Relaxed structures: VFe4AlSi2

A uniaxial stress strained VFe4AlSi2 along [0001]. Positive strain is tensile. Indices refer to the conventional cell of the ordered crystal (R3m). The atoms and the rest of the lattice relaxed, so that the only stress is the imposed one.

VFe4AlSi2 (R3m), relaxed in r2SCAN (VASP):
{"group": "R3m", "cell": {"a": 3.925, "c": 38.575}, "sites": [["Al", "3a", 0, 0, 0.2515], ["Al", "3a", 0, 0, 0.7482], ["Fe", "3a", 0, 0, 0.0603], ["Fe", "3a", 0, 0, 0.187], ["Fe", "3a", 0, 0, 0.3137], ["Fe", "3a", 0, 0, 0.4381], ["Fe", "3a", 0, 0, 0.5624], ["Fe", "3a", 0, 0, 0.6857], ["Fe", "3a", 0, 0, 0.8134], ["Fe", "3a", 0, 0, 0.939], ["Si", "3a", 0, 0, 0.374], ["Si", "3a", 0, 0, 0.6249], ["Si", "3a", 0, 0, 0.8771], ["Si", "3a", 0, 0, 0.9993], ["V", "3a", 0, 0, 0.1228], ["V", "3a", 0, 0, 0.5024]]}

VFe4AlSi2 (R3m), relaxed in PBEsol (VASP):
{"group": "R3m", "cell": {"a": 3.922, "c": 38.523}, "sites": [["Al", "3a", 0, 0, 0.2513], ["Al", "3a", 0, 0, 0.7487], ["Fe", "3a", 0, 0, 0.0604], ["Fe", "3a", 0, 0, 0.1869], ["Fe", "3a", 0, 0, 0.3138], ["Fe", "3a", 0, 0, 0.4383], ["Fe", "3a", 0, 0, 0.5623], ["Fe", "3a", 0, 0, 0.6857], ["Fe", "3a", 0, 0, 0.8135], ["Fe", "3a", 0, 0, 0.939], ["Si", "3a", 0, 0, 0.3744], ["Si", "3a", 0, 0, 0.6247], ["Si", "3a", 0, 0, 0.8766], ["Si", "3a", 0, 0, 0.9993], ["V", "3a", 0, 0, 0.1231], ["V", "3a", 0, 0, 0.5021]]}

VFe4AlSi2 (R3m), -0.8% uniaxial strain along [0001], relaxed in r2SCAN (VASP):
{"group": "R3m", "cell": {"a": 3.933, "c": 38.267}, "sites": [["Al", "3a", 0, 0, 0.2515], ["Al", "3a", 0, 0, 0.7483], ["Fe", "3a", 0, 0, 0.0604], ["Fe", "3a", 0, 0, 0.187], ["Fe", "3a", 0, 0, 0.3137], ["Fe", "3a", 0, 0, 0.4381], ["Fe", "3a", 0, 0, 0.5624], ["Fe", "3a", 0, 0, 0.6857], ["Fe", "3a", 0, 0, 0.8134], ["Fe", "3a", 0, 0, 0.939], ["Si", "3a", 0, 0, 0.3741], ["Si", "3a", 0, 0, 0.6249], ["Si", "3a", 0, 0, 0.877], ["Si", "3a", 0, 0, 0.9993], ["V", "3a", 0, 0, 0.1228], ["V", "3a", 0, 0, 0.5023]]}

VFe4AlSi2 (R3m), -0.8% uniaxial strain along [0001], relaxed in PBEsol (VASP):
{"group": "R3m", "cell": {"a": 3.931, "c": 38.214}, "sites": [["Al", "3a", 0, 0, 0.2512], ["Al", "3a", 0, 0, 0.7487], ["Fe", "3a", 0, 0, 0.0604], ["Fe", "3a", 0, 0, 0.1868], ["Fe", "3a", 0, 0, 0.3138], ["Fe", "3a", 0, 0, 0.4382], ["Fe", "3a", 0, 0, 0.5623], ["Fe", "3a", 0, 0, 0.6857], ["Fe", "3a", 0, 0, 0.8135], ["Fe", "3a", 0, 0, 0.9389], ["Si", "3a", 0, 0, 0.3745], ["Si", "3a", 0, 0, 0.6247], ["Si", "3a", 0, 0, 0.8765], ["Si", "3a", 0, 0, 0.9993], ["V", "3a", 0, 0, 0.1231], ["V", "3a", 0, 0, 0.502]]}

VFe4AlSi2 (R3m), -1.6% uniaxial strain along [0001], relaxed in r2SCAN (VASP):
{"group": "R3m", "cell": {"a": 3.941, "c": 37.958}, "sites": [["Al", "3a", 0, 0, 0.2516], ["Al", "3a", 0, 0, 0.7486], ["Fe", "3a", 0, 0, 0.0611], ["Fe", "3a", 0, 0, 0.1866], ["Fe", "3a", 0, 0, 0.3143], ["Fe", "3a", 0, 0, 0.4375], ["Fe", "3a", 0, 0, 0.562], ["Fe", "3a", 0, 0, 0.6863], ["Fe", "3a", 0, 0, 0.813], ["Fe", "3a", 0, 0, 0.9395], ["Si", "3a", 0, 0, 0.0007], ["Si", "3a", 0, 0, 0.123], ["Si", "3a", 0, 0, 0.3751], ["Si", "3a", 0, 0, 0.6258], ["V", "3a", 0, 0, 0.4977], ["V", "3a", 0, 0, 0.8772]]}

VFe4AlSi2 (R3m), -1.6% uniaxial strain along [0001], relaxed in PBEsol (VASP):
{"group": "R3m", "cell": {"a": 3.939, "c": 37.906}, "sites": [["Al", "3a", 0, 0, 0.2512], ["Al", "3a", 0, 0, 0.7488], ["Fe", "3a", 0, 0, 0.0605], ["Fe", "3a", 0, 0, 0.1868], ["Fe", "3a", 0, 0, 0.3138], ["Fe", "3a", 0, 0, 0.4382], ["Fe", "3a", 0, 0, 0.5623], ["Fe", "3a", 0, 0, 0.6858], ["Fe", "3a", 0, 0, 0.8135], ["Fe", "3a", 0, 0, 0.9389], ["Si", "3a", 0, 0, 0.3746], ["Si", "3a", 0, 0, 0.6247], ["Si", "3a", 0, 0, 0.8765], ["Si", "3a", 0, 0, 0.9994], ["V", "3a", 0, 0, 0.1231], ["V", "3a", 0, 0, 0.502]]}

VFe4AlSi2 (R3m), -2.4% uniaxial strain along [0001], relaxed in r2SCAN (VASP):
{"group": "R3m", "cell": {"a": 3.949, "c": 37.65}, "sites": [["Al", "3a", 0, 0, 0.2513], ["Al", "3a", 0, 0, 0.7485], ["Fe", "3a", 0, 0, 0.0606], ["Fe", "3a", 0, 0, 0.1869], ["Fe", "3a", 0, 0, 0.3138], ["Fe", "3a", 0, 0, 0.438], ["Fe", "3a", 0, 0, 0.5625], ["Fe", "3a", 0, 0, 0.6858], ["Fe", "3a", 0, 0, 0.8135], ["Fe", "3a", 0, 0, 0.9388], ["Si", "3a", 0, 0, 0.3743], ["Si", "3a", 0, 0, 0.6249], ["Si", "3a", 0, 0, 0.8769], ["Si", "3a", 0, 0, 0.9993], ["V", "3a", 0, 0, 0.1229], ["V", "3a", 0, 0, 0.5022]]}

VFe4AlSi2 (R3m), -2.4% uniaxial strain along [0001], relaxed in PBEsol (VASP):
{"group": "R3m", "cell": {"a": 3.947, "c": 37.598}, "sites": [["Al", "3a", 0, 0, 0.2511], ["Al", "3a", 0, 0, 0.7489], ["Fe", "3a", 0, 0, 0.0606], ["Fe", "3a", 0, 0, 0.1867], ["Fe", "3a", 0, 0, 0.3138], ["Fe", "3a", 0, 0, 0.4382], ["Fe", "3a", 0, 0, 0.5623], ["Fe", "3a", 0, 0, 0.6858], ["Fe", "3a", 0, 0, 0.8135], ["Fe", "3a", 0, 0, 0.9388], ["Si", "3a", 0, 0, 0.3746], ["Si", "3a", 0, 0, 0.6247], ["Si", "3a", 0, 0, 0.8764], ["Si", "3a", 0, 0, 0.9994], ["V", "3a", 0, 0, 0.1232], ["V", "3a", 0, 0, 0.5019]]}

VFe4AlSi2 (R3m), -2.4% uniaxial strain along [0001], other dimensions held, relaxed in r2SCAN (VASP):
{"group": "R3m", "cell": {"a": 3.925, "c": 37.65}, "sites": [["Al", "3a", 0, 0, 0.2514], ["Al", "3a", 0, 0, 0.7484], ["Fe", "3a", 0, 0, 0.0606], ["Fe", "3a", 0, 0, 0.187], ["Fe", "3a", 0, 0, 0.3137], ["Fe", "3a", 0, 0, 0.438], ["Fe", "3a", 0, 0, 0.5625], ["Fe", "3a", 0, 0, 0.6858], ["Fe", "3a", 0, 0, 0.8134], ["Fe", "3a", 0, 0, 0.9389], ["Si", "3a", 0, 0, 0.3742], ["Si", "3a", 0, 0, 0.6249], ["Si", "3a", 0, 0, 0.8769], ["Si", "3a", 0, 0, 0.9993], ["V", "3a", 0, 0, 0.1229], ["V", "3a", 0, 0, 0.5022]]}

VFe4AlSi2 (R3m), -2.4% uniaxial strain along [0001], other dimensions held, relaxed in PBEsol (VASP):
{"group": "R3m", "cell": {"a": 3.922, "c": 37.598}, "sites": [["Al", "3a", 0, 0, 0.2511], ["Al", "3a", 0, 0, 0.7488], ["Fe", "3a", 0, 0, 0.0606], ["Fe", "3a", 0, 0, 0.1868], ["Fe", "3a", 0, 0, 0.3138], ["Fe", "3a", 0, 0, 0.4381], ["Fe", "3a", 0, 0, 0.5623], ["Fe", "3a", 0, 0, 0.6858], ["Fe", "3a", 0, 0, 0.8135], ["Fe", "3a", 0, 0, 0.9388], ["Si", "3a", 0, 0, 0.3746], ["Si", "3a", 0, 0, 0.6248], ["Si", "3a", 0, 0, 0.8765], ["Si", "3a", 0, 0, 0.9994], ["V", "3a", 0, 0, 0.1231], ["V", "3a", 0, 0, 0.502]]}
